Relaxed structures from a DFT study of S at the coincidence interface of Ir(111) with Ta-terminated WC-type TaN(0001)

They can include metastable forms and reference structures, such as a clean host or a free molecule. Learned potentials proposed many of the starting structures, and made any amorphous part.

A periodic cell (Ir95N39STa52), relaxed in r2SCAN with the first 42 atoms held:
187
Lattice="10.8748 0 0 -5.4374 9.4178 0 -5.4374 3.1393 24.319" pbc="T T T"
N 0.795 2.905 20.418
N 3.692 3.577 20.423
N -1.303 5.081 20.423
N 1.629 5.771 20.401
N -6.347 6.482 20.418
N -0.437 7.926 20.418
N 2.497 8.655 20.423
N -4.267 4.31 20.462
N -3.405 7.219 20.454
N -5.475 9.406 20.454
N -2.546 10.105 20.454
N 0.405 10.814 20.462
N -7.564 11.607 20.462
Ta 5.283 3.018 21.908
Ta -2.583 3.983 21.908
Ta 0.355 4.648 21.879
Ta 3.238 5.229 21.879
Ta -4.751 5.972 21.906
Ta -1.693 6.804 21.905
Ta 1.294 7.435 21.879
Ta -6.691 8.131 21.905
Ta -3.809 8.91 21.89
Ta -0.793 9.563 21.906
Ta -8.689 10.312 21.908
Ta -5.882 11.196 21.906
Ta -3.043 11.796 21.905
Ir 1.629 5.771 24.042
Ir 0.355 3.316 24.122
Ir 3.125 3.526 24.098
Ir -1.063 5.597 24.098
Ir -6.483 5.896 24.122
Ir -5.123 8.137 24.125
Ir 0.139 8.101 24.122
Ir -8.05 8.189 24.098
Ir -2.482 8.158 24.125
Ir -3.821 10.435 24.125
Ir -3.694 5.772 24.177
Ir -6.584 10.38 24.177
Ir -1.148 10.579 24.177
Ir -2.432 3.304 24.312
Ir -5.079 3.487 24.312
Ir -9.352 10.521 24.312
Ir 3.021 1.801 2.132
Ir 5.727 1.817 2.093
Ir 0.279 1.894 2.141
Ir 8.427 1.872 2.094
Ir -1.12 4.208 2.107
Ir 1.646 4.194 2.092
Ir 4.342 4.16 2.1
Ir 7.033 4.181 2.092
Ir -2.507 6.532 2.13
Ir 0.251 6.528 2.091
Ir 5.649 6.535 2.134
Ir 2.972 6.567 2.092
Ir -1.057 8.86 2.135
Ir 1.652 8.918 2.101
Ir 4.359 8.958 2.129
Ir -3.812 8.902 2.202
Ir 4.355 1.038 4.33
Ir 7.069 1.044 4.307
Ir -1.097 1.064 4.328
Ir -2.461 3.415 4.313
Ir 0.263 3.42 4.337
Ir 2.976 3.405 4.326
Ir 5.687 3.394 4.307
Ir 4.316 5.75 4.319
Ir -3.837 5.75 4.322
Ir -1.093 5.767 4.334
Ir 1.619 5.763 4.322
Ir 0.28 8.104 4.319
Ir 2.978 8.109 4.325
Ir 1.624 1.06 4.355
Ir -5.188 8.105 4.356
Ir -2.447 8.107 4.355
Ir -1.105 2.603 6.533
Ir 4.322 2.633 6.538
Ir 7.067 2.619 6.492
Ir -2.434 4.971 6.523
Ir 5.703 4.977 6.524
Ir -3.808 7.318 6.541
Ir -1.075 7.319 6.541
Ir 2.961 9.647 6.53
Ir -5.185 9.67 6.545
Ir -2.454 9.686 6.546
Ir 0.255 9.692 6.542
Ir 1.609 2.629 6.556
Ir 0.268 4.96 6.571
Ir 2.968 4.983 6.567
Ir 1.608 7.32 6.58
Ir 4.325 7.308 6.555
Ir 0.23 1.793 8.75
Ir 2.984 1.826 8.733
Ir 8.409 1.767 8.695
Ir 5.7 1.899 8.697
Ir 4.344 4.221 8.734
Ir 7.119 4.186 8.696
Ir -2.432 6.548 8.733
Ir -3.806 8.891 8.737
Ir 4.323 8.869 8.748
Ir -1.088 4.124 8.775
Ir 1.633 4.173 8.802
Ir 0.246 6.503 8.794
Ir 5.736 6.54 8.765
Ir 2.96 6.567 8.804
Ir -1.115 8.903 8.758
Ir 1.534 8.92 8.798
Ir -2.524 3.198 10.922
Ir 5.748 3.604 10.853
Ir -3.705 5.742 10.994
Ir 0.106 7.922 11.046
Ir -5.171 8.081 11.037
Ir -2.481 8.122 11.04
Ir -6.644 10.355 10.997
Ir -3.939 10.388 11.011
Ir 0.316 3.31 11.071
Ir 3.137 3.525 11.115
Ir -1.094 5.519 11.13
Ir 4.312 5.902 11.068
Ir 2.74 8.211 11.102
Ir 1.604 5.735 11.197
Ir 0.816 10.446 11.175
S -1.723 10.743 11.385
Ta 2.204 10.362 13.247
Ta -0.417 1.758 13.283
Ta 2.374 2.389 13.344
Ta 5.367 3.04 13.307
Ta -2.546 3.978 13.29
Ta 0.345 4.652 13.334
Ta 3.241 5.218 13.332
Ta -4.734 5.984 13.282
Ta -1.673 6.831 13.288
Ta 1.318 7.455 13.319
Ta 4.189 8.138 13.278
Ta -3.823 8.892 13.287
Ta -0.764 9.578 13.261
N -2.106 2.201 14.736
N -4.255 4.317 14.734
N -3.398 7.226 14.734
N -5.472 9.408 14.736
N -2.546 10.116 14.736
N 0.425 10.824 14.738
N 0.794 2.91 14.796
N 3.706 3.577 14.775
N -1.294 5.096 14.782
N 1.635 5.782 14.797
N 4.535 6.487 14.776
N -0.43 7.951 14.765
N 2.508 8.689 14.756
Ta 2.474 2.388 16.176
Ta 5.4 3.108 16.164
Ta -2.554 3.857 16.161
Ta 0.377 4.582 16.182
Ta 3.306 5.29 16.179
Ta -4.653 6.014 16.161
Ta -1.719 6.752 16.163
Ta 1.225 7.478 16.171
Ta -6.727 8.198 16.158
Ta -3.804 8.916 16.153
Ta -0.866 9.638 16.151
Ta 2.068 10.375 16.15
Ta -5.893 11.103 16.162
N 0.796 2.878 17.602
N 3.729 3.588 17.602
N -4.23 4.322 17.6
N -1.309 5.059 17.599
N 1.633 5.78 17.599
N -6.313 6.502 17.596
N -3.395 7.224 17.595
N -0.458 7.954 17.593
N 2.481 8.686 17.593
N -5.475 9.405 17.595
N -2.543 10.114 17.596
N 0.387 10.841 17.594
N -7.568 11.582 17.596
Ta 5.394 3.105 19.038
Ta -2.562 3.85 19.037
Ta 0.371 4.574 19.023
Ta 3.301 5.284 19.022
Ta -4.655 6.011 19.032
Ta -1.723 6.743 19.029
Ta 1.221 7.466 19.02
Ta -6.729 8.194 19.028
Ta -3.807 8.912 19.032
Ta -0.868 9.629 19.03
Ta -8.814 10.367 19.035
Ta -5.896 11.099 19.033
Ta -2.968 11.803 19.033

A periodic cell (Ir95N39STa52), relaxed in r2SCAN with the first 42 atoms held:
187
Lattice="10.8748 0 0 -5.4374 9.4178 0 -5.4374 3.1393 24.319" pbc="T T T"
N 0.795 2.905 20.418
N 3.692 3.577 20.423
N -1.303 5.081 20.423
N 1.629 5.771 20.401
N -6.347 6.482 20.418
N -0.437 7.926 20.418
N 2.497 8.655 20.423
N -4.267 4.31 20.462
N -3.405 7.219 20.454
N -5.475 9.406 20.454
N -2.546 10.105 20.454
N 0.405 10.814 20.462
N -7.564 11.607 20.462
Ta 5.283 3.018 21.908
Ta -2.583 3.983 21.908
Ta 0.355 4.648 21.879
Ta 3.238 5.229 21.879
Ta -4.751 5.972 21.906
Ta -1.693 6.804 21.905
Ta 1.294 7.435 21.879
Ta -6.691 8.131 21.905
Ta -3.809 8.91 21.89
Ta -0.793 9.563 21.906
Ta -8.689 10.312 21.908
Ta -5.882 11.196 21.906
Ta -3.043 11.796 21.905
Ir 1.629 5.771 24.042
Ir 0.355 3.316 24.122
Ir 3.125 3.526 24.098
Ir -1.063 5.597 24.098
Ir -6.483 5.896 24.122
Ir -5.123 8.137 24.125
Ir 0.139 8.101 24.122
Ir -8.05 8.189 24.098
Ir -2.482 8.158 24.125
Ir -3.821 10.435 24.125
Ir -3.694 5.772 24.177
Ir -6.584 10.38 24.177
Ir -1.148 10.579 24.177
Ir -2.432 3.304 24.312
Ir -5.079 3.487 24.312
Ir -9.352 10.521 24.312
Ir 3.026 1.803 2.131
Ir 5.732 1.819 2.095
Ir 0.284 1.897 2.135
Ir 8.429 1.873 2.096
Ir -1.117 4.212 2.102
Ir 1.651 4.196 2.09
Ir 4.347 4.163 2.102
Ir 7.036 4.185 2.094
Ir -2.504 6.536 2.13
Ir 0.256 6.533 2.093
Ir 5.653 6.538 2.135
Ir 2.977 6.568 2.093
Ir -1.053 8.864 2.136
Ir 1.656 8.922 2.1
Ir 4.362 8.96 2.128
Ir -3.808 8.905 2.2
Ir 4.363 1.041 4.327
Ir 7.077 1.05 4.314
Ir -1.09 1.07 4.325
Ir -2.454 3.423 4.308
Ir 0.265 3.429 4.317
Ir 2.991 3.405 4.331
Ir 5.698 3.398 4.311
Ir -3.832 5.755 4.33
Ir -1.093 5.771 4.326
Ir 1.626 5.767 4.321
Ir 4.326 5.753 4.32
Ir 0.286 8.107 4.321
Ir 2.988 8.112 4.322
Ir 1.631 1.065 4.351
Ir -5.18 8.111 4.356
Ir -2.442 8.111 4.356
Ir -1.092 2.615 6.522
Ir 1.607 2.642 6.535
Ir 4.333 2.639 6.545
Ir 7.068 2.619 6.515
Ir -2.428 4.977 6.533
Ir 5.712 4.975 6.536
Ir -3.799 7.325 6.545
Ir -5.179 9.679 6.542
Ir -2.453 9.7 6.543
Ir 0.268 9.696 6.537
Ir 2.976 9.657 6.529
Ir 0.272 4.969 6.554
Ir 2.98 4.979 6.56
Ir -1.07 7.336 6.555
Ir 1.62 7.312 6.565
Ir 4.34 7.308 6.555
Ir 2.953 1.845 8.724
Ir 8.416 1.778 8.706
Ir 5.701 1.873 8.733
Ir 7.124 4.177 8.719
Ir -2.425 6.564 8.742
Ir -3.809 8.897 8.739
Ir 1.595 8.902 8.734
Ir 4.338 8.879 8.746
Ir 0.249 1.797 8.762
Ir -1.07 4.145 8.756
Ir 1.64 4.184 8.787
Ir 4.355 4.229 8.752
Ir 0.259 6.518 8.782
Ir 5.751 6.544 8.767
Ir 2.978 6.564 8.796
Ir -1.106 8.938 8.76
Ir -2.455 3.244 10.885
Ir 5.757 3.582 10.909
Ir -3.663 5.734 11.009
Ir 0.141 7.923 11.028
Ir -2.468 8.17 11.04
Ir -6.594 10.385 10.97
Ir -1.214 10.711 10.96
Ir 0.348 3.326 11.065
Ir 3.076 3.579 11.099
Ir -1.071 5.53 11.134
Ir 4.351 5.879 11.067
Ir -5.135 8.1 11.053
Ir 2.866 8.145 11.055
Ir -3.862 10.442 11.059
Ir 1.614 5.752 11.198
S 0.818 10.014 11.464
Ta 2.257 10.377 13.248
Ta -0.427 1.763 13.28
Ta 2.392 2.363 13.293
Ta 5.262 3.046 13.299
Ta -2.578 3.983 13.28
Ta 0.343 4.644 13.331
Ta 3.234 5.229 13.333
Ta -4.752 5.969 13.279
Ta -1.694 6.819 13.289
Ta 1.325 7.455 13.328
Ta -6.679 8.154 13.285
Ta -3.802 8.898 13.283
Ta -0.821 9.555 13.328
N -2.118 2.197 14.735
N -4.269 4.321 14.735
N -3.405 7.22 14.735
N -5.469 9.414 14.735
N -2.549 10.104 14.741
N 0.38 10.822 14.746
N 0.795 2.905 14.784
N 3.687 3.585 14.781
N -1.305 5.083 14.774
N 1.625 5.787 14.793
N 4.531 6.495 14.775
N -0.433 7.935 14.782
N 2.51 8.696 14.757
Ta 2.058 10.375 16.147
Ta 2.465 2.387 16.167
Ta 5.389 3.107 16.162
Ta -2.564 3.853 16.157
Ta 0.37 4.577 16.179
Ta 3.298 5.291 16.18
Ta -4.659 6.013 16.16
Ta -1.725 6.741 16.165
Ta 1.221 7.474 16.176
Ta -6.73 8.201 16.161
Ta -3.809 8.913 16.155
Ta -0.87 9.632 16.169
Ta -5.894 11.103 16.161
N 0.793 2.876 17.599
N 3.722 3.587 17.599
N -4.235 4.321 17.598
N -1.314 5.054 17.598
N 1.628 5.777 17.599
N -6.318 6.502 17.596
N -3.399 7.221 17.595
N -0.462 7.947 17.6
N 2.477 8.687 17.593
N -5.479 9.405 17.595
N -2.55 10.113 17.598
N 0.384 10.841 17.596
N -7.573 11.58 17.594
Ta 5.391 3.105 19.037
Ta -2.564 3.849 19.036
Ta 0.369 4.572 19.022
Ta 3.298 5.284 19.022
Ta -4.658 6.01 19.032
Ta -1.725 6.741 19.03
Ta 1.218 7.465 19.021
Ta -6.731 8.194 19.029
Ta -3.809 8.912 19.033
Ta -0.871 9.628 19.035
Ta -8.816 10.367 19.035
Ta -5.898 11.098 19.032
Ta -2.97 11.802 19.031

A periodic cell (Ir95N39STa52), relaxed in r2SCAN with the first 42 atoms held:
187
Lattice="10.8748 0 0 -5.4374 9.4178 0 -5.4374 3.1393 24.319" pbc="T T T"
N 0.795 2.905 20.418
N 3.692 3.577 20.423
N -1.303 5.081 20.423
N 1.629 5.771 20.401
N -6.347 6.482 20.418
N -0.437 7.926 20.418
N 2.497 8.655 20.423
N -4.267 4.31 20.462
N -3.405 7.219 20.454
N -5.475 9.406 20.454
N -2.546 10.105 20.454
N 0.405 10.814 20.462
N -7.564 11.607 20.462
Ta 5.283 3.018 21.908
Ta -2.583 3.983 21.908
Ta 0.355 4.648 21.879
Ta 3.238 5.229 21.879
Ta -4.751 5.972 21.906
Ta -1.693 6.804 21.905
Ta 1.294 7.435 21.879
Ta -6.691 8.131 21.905
Ta -3.809 8.91 21.89
Ta -0.793 9.563 21.906
Ta -8.689 10.312 21.908
Ta -5.882 11.196 21.906
Ta -3.043 11.796 21.905
Ir 1.629 5.771 24.042
Ir 0.355 3.316 24.122
Ir 3.125 3.526 24.098
Ir -1.063 5.597 24.098
Ir -6.483 5.896 24.122
Ir -5.123 8.137 24.125
Ir 0.139 8.101 24.122
Ir -8.05 8.189 24.098
Ir -2.482 8.158 24.125
Ir -3.821 10.435 24.125
Ir -3.694 5.772 24.177
Ir -6.584 10.38 24.177
Ir -1.148 10.579 24.177
Ir -2.432 3.304 24.312
Ir -5.079 3.487 24.312
Ir -9.352 10.521 24.312
Ir 3.041 1.809 2.128
Ir 5.749 1.829 2.091
Ir 0.303 1.903 2.136
Ir 8.449 1.884 2.092
Ir -1.103 4.22 2.101
Ir 1.665 4.202 2.087
Ir 4.361 4.169 2.1
Ir 7.051 4.193 2.095
Ir -2.491 6.545 2.13
Ir 0.269 6.541 2.087
Ir 5.668 6.543 2.137
Ir 2.992 6.576 2.087
Ir -1.039 8.874 2.133
Ir 1.672 8.93 2.095
Ir 4.38 8.967 2.128
Ir -3.795 8.914 2.201
Ir -1.067 1.083 4.321
Ir 4.386 1.053 4.322
Ir 7.101 1.063 4.304
Ir -2.431 3.438 4.31
Ir 0.295 3.45 4.326
Ir 3.006 3.419 4.319
Ir 5.717 3.413 4.311
Ir -3.807 5.767 4.331
Ir -1.065 5.782 4.323
Ir 1.651 5.776 4.301
Ir 4.347 5.764 4.322
Ir 0.312 8.116 4.318
Ir 3.012 8.123 4.314
Ir 1.655 1.074 4.356
Ir -5.156 8.12 4.355
Ir -2.417 8.122 4.352
Ir -1.061 2.628 6.518
Ir 1.644 2.649 6.546
Ir 7.094 2.64 6.503
Ir 4.355 2.657 6.528
Ir -2.392 5 6.529
Ir 5.739 4.993 6.533
Ir -3.769 7.345 6.546
Ir -1.036 7.358 6.548
Ir -5.151 9.695 6.538
Ir -2.426 9.715 6.542
Ir 0.296 9.709 6.521
Ir 3.015 9.679 6.507
Ir 0.309 4.985 6.559
Ir 3.012 4.994 6.565
Ir 1.656 7.335 6.556
Ir 4.368 7.323 6.553
Ir 8.454 1.802 8.682
Ir 2.997 1.86 8.746
Ir 5.71 1.88 8.698
Ir -3.718 4.229 8.706
Ir -2.371 6.591 8.742
Ir -3.764 8.918 8.746
Ir 1.635 8.92 8.727
Ir 4.382 8.885 8.732
Ir -1.05 8.958 8.744
Ir 0.285 1.814 8.766
Ir -1.025 4.173 8.752
Ir 1.679 4.204 8.793
Ir 4.402 4.247 8.758
Ir -5.082 6.563 8.769
Ir 0.308 6.554 8.763
Ir 3.007 6.587 8.804
Ir 1.569 10.517 10.847
Ir -2.383 3.3 10.878
Ir 5.832 3.508 10.895
Ir -3.646 5.766 11.016
Ir -5.086 8.117 11.049
Ir 2.858 8.136 11.037
Ir -2.439 8.277 11.011
Ir -6.595 10.383 10.997
Ir -3.824 10.473 11.043
Ir -1.075 10.691 11.017
Ir 0.414 3.34 11.084
Ir 3.138 3.556 11.132
Ir -0.981 5.548 11.065
Ir 4.406 5.893 11.083
Ir 1.712 5.719 11.157
S -0.337 7.685 11.585
Ta -0.478 1.768 13.284
Ta 2.365 2.371 13.297
Ta 5.251 3.015 13.29
Ta -2.61 3.954 13.286
Ta 0.337 4.641 13.334
Ta 3.237 5.225 13.333
Ta -4.759 5.956 13.291
Ta 1.294 7.444 13.314
Ta 4.172 8.136 13.275
Ta -3.831 8.891 13.294
Ta -0.886 9.58 13.301
Ta 2.136 10.301 13.267
Ta -1.781 6.747 13.351
N -2.148 2.173 14.732
N -4.288 4.305 14.743
N -5.497 9.406 14.734
N -2.566 10.106 14.744
N 0.361 10.805 14.73
N 0.773 2.902 14.779
N 3.674 3.575 14.781
N -1.331 5.062 14.789
N 1.616 5.784 14.79
N 4.516 6.482 14.778
N -3.442 7.211 14.76
N -0.474 7.921 14.786
N 2.476 8.651 14.763
Ta 2.449 2.383 16.169
Ta 5.373 3.098 16.162
Ta -2.583 3.837 16.163
Ta 0.353 4.569 16.181
Ta 3.283 5.282 16.18
Ta -4.677 6.003 16.168
Ta -1.744 6.734 16.183
Ta 1.199 7.461 16.173
Ta -6.748 8.19 16.16
Ta -3.829 8.908 16.161
Ta -0.889 9.62 16.167
Ta 2.038 10.358 16.153
Ta -5.916 11.093 16.161
N 0.779 2.871 17.599
N 3.711 3.581 17.6
N -4.248 4.313 17.601
N -1.326 5.045 17.604
N 1.616 5.771 17.599
N -6.33 6.496 17.599
N -3.413 7.217 17.603
N -0.474 7.942 17.601
N 2.464 8.677 17.594
N -5.491 9.399 17.596
N -2.563 10.109 17.6
N 0.371 10.833 17.598
N -7.586 11.571 17.597
Ta 5.385 3.101 19.038
Ta -2.571 3.844 19.039
Ta 0.363 4.569 19.023
Ta 3.292 5.28 19.023
Ta -4.664 6.006 19.035
Ta -1.732 6.737 19.035
Ta 1.213 7.462 19.021
Ta -6.737 8.191 19.029
Ta -3.816 8.91 19.035
Ta -0.877 9.626 19.034
Ta 2.052 10.362 19.035
Ta -5.905 11.095 19.032
Ta -2.977 11.8 19.032

A periodic cell (Ir95N39STa52), relaxed in r2SCAN with the first 42 atoms held:
187
Lattice="10.8748 0 0 -5.4374 9.4178 0 -5.4374 3.1393 24.319" pbc="T T T"
N 0.795 2.905 20.418
N 3.692 3.577 20.423
N -1.303 5.081 20.423
N 1.629 5.771 20.401
N -6.347 6.482 20.418
N -0.437 7.926 20.418
N 2.497 8.655 20.423
N -4.267 4.31 20.462
N -3.405 7.219 20.454
N -5.475 9.406 20.454
N -2.546 10.105 20.454
N 0.405 10.814 20.462
N -7.564 11.607 20.462
Ta 5.283 3.018 21.908
Ta -2.583 3.983 21.908
Ta 0.355 4.648 21.879
Ta 3.238 5.229 21.879
Ta -4.751 5.972 21.906
Ta -1.693 6.804 21.905
Ta 1.294 7.435 21.879
Ta -6.691 8.131 21.905
Ta -3.809 8.91 21.89
Ta -0.793 9.563 21.906
Ta -8.689 10.312 21.908
Ta -5.882 11.196 21.906
Ta -3.043 11.796 21.905
Ir 1.629 5.771 24.042
Ir 0.355 3.316 24.122
Ir 3.125 3.526 24.098
Ir -1.063 5.597 24.098
Ir -6.483 5.896 24.122
Ir -5.123 8.137 24.125
Ir 0.139 8.101 24.122
Ir -8.05 8.189 24.098
Ir -2.482 8.158 24.125
Ir -3.821 10.435 24.125
Ir -3.694 5.772 24.177
Ir -6.584 10.38 24.177
Ir -1.148 10.579 24.177
Ir -2.432 3.304 24.312
Ir -5.079 3.487 24.312
Ir -9.352 10.521 24.312
Ir 3.006 1.789 2.129
Ir 5.713 1.804 2.093
Ir 0.263 1.884 2.134
Ir 8.41 1.859 2.093
Ir 4.329 4.149 2.094
Ir -1.14 4.199 2.098
Ir 1.63 4.183 2.085
Ir 7.017 4.171 2.093
Ir -2.522 6.522 2.128
Ir 0.238 6.518 2.084
Ir 5.639 6.527 2.133
Ir 2.962 6.559 2.086
Ir -1.072 8.847 2.132
Ir 1.639 8.906 2.098
Ir 4.346 8.948 2.128
Ir -3.826 8.892 2.198
Ir 1.598 1.046 4.349
Ir 4.331 1.016 4.321
Ir 7.048 1.025 4.309
Ir -1.117 1.053 4.33
Ir -2.482 3.398 4.308
Ir 0.241 3.413 4.315
Ir 2.951 3.389 4.318
Ir 5.664 3.376 4.305
Ir -3.862 5.73 4.325
Ir -1.111 5.744 4.319
Ir 1.599 5.744 4.298
Ir 4.296 5.733 4.31
Ir 0.258 8.081 4.313
Ir 2.96 8.093 4.322
Ir -5.21 8.091 4.351
Ir -2.471 8.087 4.351
Ir -1.137 2.59 6.53
Ir 1.569 2.609 6.542
Ir 4.282 2.604 6.512
Ir 7.026 2.589 6.501
Ir 5.677 4.949 6.521
Ir -2.464 4.954 6.517
Ir 2.932 4.953 6.545
Ir -3.839 7.296 6.539
Ir -1.115 7.304 6.544
Ir 4.3 7.28 6.549
Ir 2.944 9.63 6.528
Ir -5.218 9.65 6.543
Ir -2.497 9.654 6.531
Ir 0.225 9.651 6.518
Ir 0.225 4.951 6.555
Ir 1.582 7.288 6.557
Ir 8.357 1.743 8.706
Ir 2.897 1.816 8.731
Ir 5.597 1.812 8.675
Ir 4.29 4.185 8.694
Ir 7.065 4.154 8.688
Ir -2.481 6.516 8.742
Ir 4.301 8.831 8.744
Ir -3.863 8.863 8.74
Ir 1.544 8.851 8.745
Ir 0.211 1.773 8.764
Ir -1.111 4.116 8.764
Ir 1.588 4.142 8.776
Ir 0.21 6.492 8.788
Ir 2.921 6.505 8.789
Ir 5.69 6.501 8.766
Ir -1.169 8.887 8.756
Ir 5.738 3.394 10.792
Ir -2.478 3.26 10.908
Ir 1.449 10.433 10.897
Ir -1.218 10.489 10.928
Ir 0.28 3.302 11.037
Ir -3.754 5.667 11.004
Ir 4.281 5.805 11.005
Ir -2.523 8.11 11.032
Ir -6.664 10.338 11.018
Ir -3.945 10.376 11.032
Ir -1.103 5.565 11.113
Ir -5.198 8.027 11.058
Ir 0.092 8.029 11.124
Ir 2.788 8.1 11.091
Ir 1.519 5.79 11.158
S 3.683 3.629 11.673
Ta 2.43 2.376 13.225
Ta -0.419 1.78 13.276
Ta -2.53 4.017 13.291
Ta 0.38 4.654 13.304
Ta -4.685 6.059 13.304
Ta -1.654 6.856 13.297
Ta 1.32 7.47 13.339
Ta -6.676 8.193 13.295
Ta -3.781 8.937 13.285
Ta -0.753 9.616 13.287
Ta 2.211 10.365 13.29
Ta 5.439 3.083 13.357
Ta 3.299 5.319 13.402
N -2.084 2.214 14.743
N -5.449 9.435 14.734
N -2.523 10.147 14.714
N 0.831 2.921 14.756
N 3.755 3.621 14.781
N -4.215 4.357 14.76
N -1.266 5.11 14.778
N 1.651 5.804 14.81
N 4.553 6.524 14.794
N -3.37 7.254 14.751
N -0.411 7.962 14.783
N 2.518 8.698 14.786
N 0.437 10.846 14.759
Ta 2.495 2.411 16.147
Ta 5.42 3.131 16.183
Ta -2.531 3.872 16.167
Ta 0.397 4.593 16.172
Ta 3.324 5.307 16.198
Ta -4.63 6.036 16.174
Ta -1.698 6.765 16.169
Ta 1.238 7.49 16.186
Ta -6.71 8.219 16.172
Ta -3.786 8.937 16.155
Ta -0.849 9.656 16.162
Ta 2.084 10.389 16.169
Ta -5.87 11.121 16.157
N 0.814 2.889 17.59
N 3.738 3.598 17.603
N -4.215 4.337 17.608
N -1.293 5.069 17.6
N 1.642 5.787 17.605
N -6.3 6.516 17.607
N -3.38 7.238 17.6
N -0.448 7.965 17.601
N 2.493 8.697 17.604
N -5.46 9.419 17.597
N -2.534 10.131 17.591
N 0.398 10.853 17.607
N -7.553 11.594 17.601
Ta 5.4 3.111 19.044
Ta -2.554 3.856 19.04
Ta 0.378 4.578 19.021
Ta 3.306 5.29 19.027
Ta -4.648 6.018 19.038
Ta -1.716 6.748 19.032
Ta 1.226 7.471 19.025
Ta -6.722 8.201 19.034
Ta -3.8 8.92 19.033
Ta -0.863 9.636 19.034
Ta -8.807 10.374 19.041
Ta -5.888 11.106 19.031
Ta -2.962 11.808 19.026
